Relaxed structures from a DFT study of Be on Ga's site next to interstitial H in Ga2O3 (C2/m); at a 4-fold site of Ga

They can include metastable forms, forms that only their symmetry keeps from distorting, and reference structures, such as a clean host or a free molecule. Many lattices were held, and may come from another functional. Learned potentials proposed many of the starting structures, and made any amorphous part.

A supercell with the defect (1 Be, 31 Ga, 1 H and 48 O atoms, charge +1, net moment 1 μB), relaxed in r2SCAN:
81
Lattice="-7.5171 -1.5199 5.6388 -6.1283 7.5996 -0.0022 -4.7395 -7.5996 -5.6432" pbc="T T T"
O -8.824 -3.045 -5.28
Ga -6.929 -6.077 -4.631
Ga -6.936 -3.017 -4.586
O -11.163 -1.503 -4.28
O -5.039 -6.067 -4.228
Ga -4.048 -4.526 -3.975
Ga -10.171 -3.028 -3.966
Ga -10.146 0.012 -3.972
O -7.309 -7.58 -3.458
O -7.295 -4.566 -3.453
O -7.289 -1.491 -3.438
O -9.692 -6.073 -2.229
O -9.679 -3.016 -2.198
O -3.57 -1.518 -2.222
O -9.725 0.013 -2.179
O -9.736 3.016 -2.19
Ga -6.864 -4.529 -1.674
Ga -12.969 -3.04 -1.68
Ga -6.842 -1.508 -1.658
Ga -12.993 -0.017 -1.681
Ga -6.846 1.514 -1.679
O -5.805 3.02 -1.46
O -11.947 -4.54 -1.392
O -5.846 -3.032 -1.373
O -11.98 -1.518 -1.411
O -5.82 0.012 -1.407
O -12.025 1.526 -1.221
Ga -10.049 -7.602 -1.063
Ga -10.05 -4.544 -1.057
Ga -3.928 -3.046 -1.06
Ga -10.086 -1.503 -1.001
Ga -3.938 -0.042 -1.049
Ga -10.051 1.496 -0.985
O -8.173 -4.563 -0.353
O -14.286 -3.044 -0.358
O -14.317 0.01 -0.374
O -2.049 0.023 -0.396
O -8.164 4.551 -0.368
O -8.168 -1.507 -0.339
O -8.156 1.51 -0.342
O -10.244 -6.065 0.338
O -4.09 -1.528 0.348
O -4.1 1.517 0.272
O -10.221 -3.03 0.36
O -16.336 -1.52 0.352
O -10.3 -0.008 0.415
O -10.214 3.025 0.359
Ga -14.413 -1.497 1.042
Ga -8.356 -0.015 1.039
Ga -14.504 1.509 1.008
Ga -8.33 6.073 1.041
Ga -8.34 -3.039 1.054
Ga -8.327 3.028 1.052
O -12.483 1.381 1.242
O -12.507 -1.379 1.341
O -6.409 3.038 1.339
O -12.55 -4.514 1.366
O -6.422 -3.089 1.377
Be -11.619 -0.069 1.429
O -6.423 -0.019 1.364
Ga -11.588 -2.941 1.643
Ga -5.423 1.504 1.635
Ga -5.437 -1.551 1.656
Ga -11.541 2.984 1.657
O -8.652 -4.588 2.192
O -8.692 -1.518 2.235
O -14.848 0.02 2.19
O -8.699 1.492 2.231
O -8.698 4.55 2.19
H -10.163 0.079 3.01
O -11.116 0.022 3.189
O -11.085 3.02 3.427
O -11.07 6.07 3.424
Ga -8.168 -1.547 3.996
Ga -8.162 1.529 3.992
Ga -14.345 3.026 3.974
O -7.207 -0.01 4.291
O -13.329 4.53 4.271
Ga -11.454 1.555 4.619
Ga -11.425 4.567 4.601
O -9.556 1.492 5.247

A supercell with the defect (1 Be, 31 Ga, 1 H and 48 O atoms, charge +1, net moment 1 μB), relaxed in HSE06:
81
Lattice="-7.5171 -1.5199 5.6388 -6.1283 7.5996 -0.0022 -4.7395 -7.5996 -5.6432" pbc="T T T"
O -8.824 -3.045 -5.265
Ga -6.927 -6.077 -4.625
Ga -6.936 -3.013 -4.576
O -11.162 -1.505 -4.287
O -5.037 -6.071 -4.244
Ga -4.071 -4.529 -3.974
Ga -10.184 -3.027 -3.968
Ga -10.157 0.011 -3.975
O -7.281 -7.578 -3.448
O -7.264 -4.566 -3.443
O -7.263 -1.486 -3.434
O -9.722 -6.074 -2.232
O -9.709 -3.018 -2.203
O -3.592 -1.517 -2.225
O -9.754 0.012 -2.184
O -9.761 3.016 -2.196
Ga -6.849 -4.539 -1.661
Ga -12.97 -3.039 -1.676
Ga -6.828 -1.509 -1.656
Ga -12.98 -0.006 -1.667
Ga -6.837 1.515 -1.677
O -5.808 3.02 -1.45
O -11.962 -4.543 -1.388
O -5.847 -3.034 -1.367
O -11.991 -1.519 -1.405
O -5.818 0.015 -1.405
O -12.036 1.526 -1.167
Ga -10.059 -7.605 -1.07
Ga -10.062 -4.542 -1.066
Ga -3.924 -3.048 -1.069
Ga -10.089 -1.504 -1.007
Ga -3.939 -0.049 -1.044
Ga -10.059 1.495 -0.998
O -8.183 -4.569 -0.363
O -14.294 -3.041 -0.366
O -8.165 -1.511 -0.353
O -14.326 0.016 -0.38
O -2.055 0.025 -0.407
O -8.16 1.507 -0.357
O -8.164 4.551 -0.382
O -10.262 -6.064 0.346
O -4.1 1.518 0.279
O -10.218 -3.033 0.365
O -16.337 -1.519 0.363
O -4.086 -1.527 0.359
O -10.288 -0.022 0.417
O -10.201 3.023 0.366
Ga -8.334 -3.045 1.048
Ga -14.407 -1.492 1.045
Ga -8.353 -0.021 1.034
Ga -14.549 1.509 1.002
Ga -8.32 3.023 1.049
Ga -8.33 6.072 1.05
O -12.451 1.38 1.236
O -12.498 -1.387 1.335
O -6.407 3.037 1.337
O -12.55 -4.512 1.363
O -6.408 -3.086 1.367
Be -11.581 -0.102 1.436
O -6.417 -0.016 1.354
Ga -11.588 -2.947 1.638
Ga -5.431 1.506 1.633
Ga -5.442 -1.543 1.652
Ga -11.509 3.017 1.663
O -8.614 -4.594 2.19
O -8.662 -1.528 2.227
O -14.813 0.026 2.191
O -8.683 1.486 2.23
O -8.68 4.545 2.191
H -10.17 0.128 3.005
O -11.118 0.028 3.169
O -11.112 3.021 3.433
O -11.098 6.069 3.421
Ga -8.172 -1.546 3.992
Ga -8.164 1.526 3.994
Ga -14.336 3.026 3.975
O -7.217 -0.011 4.287
O -13.338 4.533 4.275
Ga -11.463 1.562 4.634
Ga -11.433 4.575 4.608
O -9.565 1.489 5.238

A supercell with the defect (1 Be, 31 Ga, 1 H and 48 O atoms, charge +1, net moment 1 μB), relaxed in PBEsol:
81
Lattice="-7.5171 -1.5199 5.6388 -6.1283 7.5996 -0.0022 -4.7395 -7.5996 -5.6432" pbc="T T T"
O -8.83 -3.043 -5.281
Ga -6.925 -6.075 -4.624
Ga -6.935 -3.026 -4.594
O -5.018 -6.056 -4.273
O -11.162 -1.502 -4.27
Ga -4.021 -4.523 -3.981
Ga -10.176 -3.031 -3.968
Ga -10.151 0.017 -3.973
O -7.317 -7.59 -3.464
O -7.313 -4.557 -3.463
O -7.286 -1.499 -3.438
O -9.678 -6.075 -2.233
O -9.686 -3.015 -2.195
O -3.571 -1.513 -2.222
O -9.698 0.004 -2.186
O -9.695 3.028 -2.199
Ga -6.84 -4.545 -1.685
Ga -12.966 -3.046 -1.676
Ga -6.838 -1.511 -1.655
Ga -12.972 0.005 -1.687
Ga -6.856 1.517 -1.675
O -11.943 -4.545 -1.374
O -5.842 -3.033 -1.375
O -11.983 -1.519 -1.38
O -5.828 0.014 -1.41
O -11.984 1.528 -1.388
O -5.828 3.019 -1.405
Ga -10.034 -7.597 -1.056
Ga -10.031 -4.552 -1.051
Ga -3.928 -3.048 -1.057
Ga -10.078 -1.496 -0.993
Ga -3.943 -0.034 -1.047
Ga -10.084 1.501 -0.996
O -8.155 -4.555 -0.358
O -14.285 -3.048 -0.357
O -14.3 0.001 -0.377
O -2.045 0.025 -0.396
O -8.166 4.558 -0.361
O -8.165 -1.506 -0.335
O -8.171 1.51 -0.339
O -10.208 -6.064 0.34
O -16.337 -1.524 0.349
O -4.094 -1.527 0.346
O -4.101 1.517 0.276
O -10.219 -3.025 0.361
O -10.315 0.001 0.409
O -10.228 3.03 0.358
Ga -14.429 -1.5 1.038
Ga -8.366 -0.005 1.034
Ga -14.423 1.509 1.03
Ga -8.329 6.074 1.038
Ga -8.336 -3.04 1.058
Ga -8.341 3.027 1.053
O -12.515 -1.378 1.329
O -12.512 1.381 1.33
O -12.54 -4.515 1.361
O -6.423 -3.09 1.38
Be -11.666 0.002 1.446
O -6.425 -0.021 1.361
O -6.423 3.037 1.368
Ga -11.584 -2.939 1.644
Ga -5.43 1.505 1.632
Ga -5.438 -1.556 1.657
Ga -11.585 2.94 1.652
O -8.676 -4.577 2.199
O -8.706 -1.507 2.237
O -14.872 0.005 2.196
O -8.713 1.493 2.236
O -8.702 4.554 2.198
H -10.152 0.01 3.005
O -11.118 0 3.203
O -11.082 3.024 3.425
O -11.068 6.07 3.425
Ga -8.164 -1.54 3.996
Ga -8.163 1.528 3.994
Ga -14.346 3.025 3.975
O -7.196 -0.005 4.28
O -13.336 4.533 4.276
Ga -11.462 1.552 4.602
Ga -11.43 4.559 4.593
O -9.559 1.495 5.245

A supercell with the defect (1 Be, 31 Ga, 1 H and 48 O atoms, charge +1, net moment 1 μB), relaxed in RPBE:
81
Lattice="-7.5171 -1.5199 5.6388 -6.1283 7.5996 -0.0022 -4.7395 -7.5996 -5.6432" pbc="T T T"
O -8.839 -3.042 -5.295
Ga -6.932 -6.076 -4.618
Ga -6.945 -3.03 -4.588
O -5.024 -6.055 -4.26
O -11.169 -1.498 -4.257
Ga -10.168 -3.028 -3.964
Ga -10.141 0.02 -3.966
O -7.366 -7.588 -3.46
O -7.364 -4.559 -3.459
O -7.337 -1.5 -3.433
O -9.629 -6.073 -2.242
O -9.632 -3.01 -2.2
O -3.523 -1.515 -2.231
O -9.649 0.004 -2.185
O -9.647 3.026 -2.203
Ga -6.847 -4.546 -1.69
Ga -12.971 -3.043 -1.68
Ga -6.852 -1.514 -1.656
Ga -12.977 0.006 -1.692
Ga -6.865 1.516 -1.678
O -11.931 -4.54 -1.388
O -5.837 -3.033 -1.389
O -11.973 -1.518 -1.399
O -5.826 0.01 -1.427
O -11.974 1.528 -1.406
O -5.823 3.018 -1.422
Ga -10.023 -7.596 -1.064
Ga -10.018 -4.551 -1.058
Ga -3.921 -3.048 -1.065
Ga -3.939 -0.035 -1.06
Ga -10.072 -1.495 -0.993
Ga -10.078 1.5 -0.996
O -14.289 0.001 -0.367
O -2.038 0.026 -0.389
O -8.141 -4.556 -0.343
O -14.272 -3.046 -0.344
O -8.159 -1.507 -0.317
O -8.163 1.511 -0.325
O -8.158 4.56 -0.347
O -10.216 -6.064 0.327
O -16.346 -1.524 0.337
O -4.106 -1.527 0.332
O -4.11 1.516 0.259
O -10.238 3.033 0.348
O -10.229 -3.027 0.352
O -10.333 0.002 0.416
Ga -14.435 -1.501 1.045
Ga -8.376 -0.003 1.048
Ga -14.428 1.508 1.039
Ga -8.339 6.077 1.042
Ga -8.346 -3.04 1.07
Ga -8.348 3.03 1.062
O -12.519 -1.369 1.342
O -12.516 1.371 1.345
O -12.548 -4.514 1.374
O -6.432 -3.094 1.396
O -6.432 -0.021 1.375
O -6.427 3.039 1.379
Be -11.665 0.001 1.453
Ga -11.583 -2.934 1.646
Ga -5.421 1.505 1.632
Ga -11.529 -6.041 1.661
Ga -5.434 -1.558 1.658
Ga -11.582 2.933 1.654
O -8.728 -4.579 2.207
O -14.923 0.004 2.201
O -8.751 1.498 2.246
O -8.75 4.557 2.203
O -8.749 -1.507 2.25
H -10.146 -0.004 2.994
O -11.103 -0.003 3.183
O -11.032 3.024 3.416
O -11.019 6.069 3.418
Ga -8.162 -1.542 3.998
Ga -8.161 1.532 3.994
Ga -14.354 3.024 3.975
O -7.186 -0.004 4.267
O -13.327 4.529 4.264
Ga -11.454 1.55 4.589
Ga -11.418 4.559 4.586
O -9.55 1.495 5.252
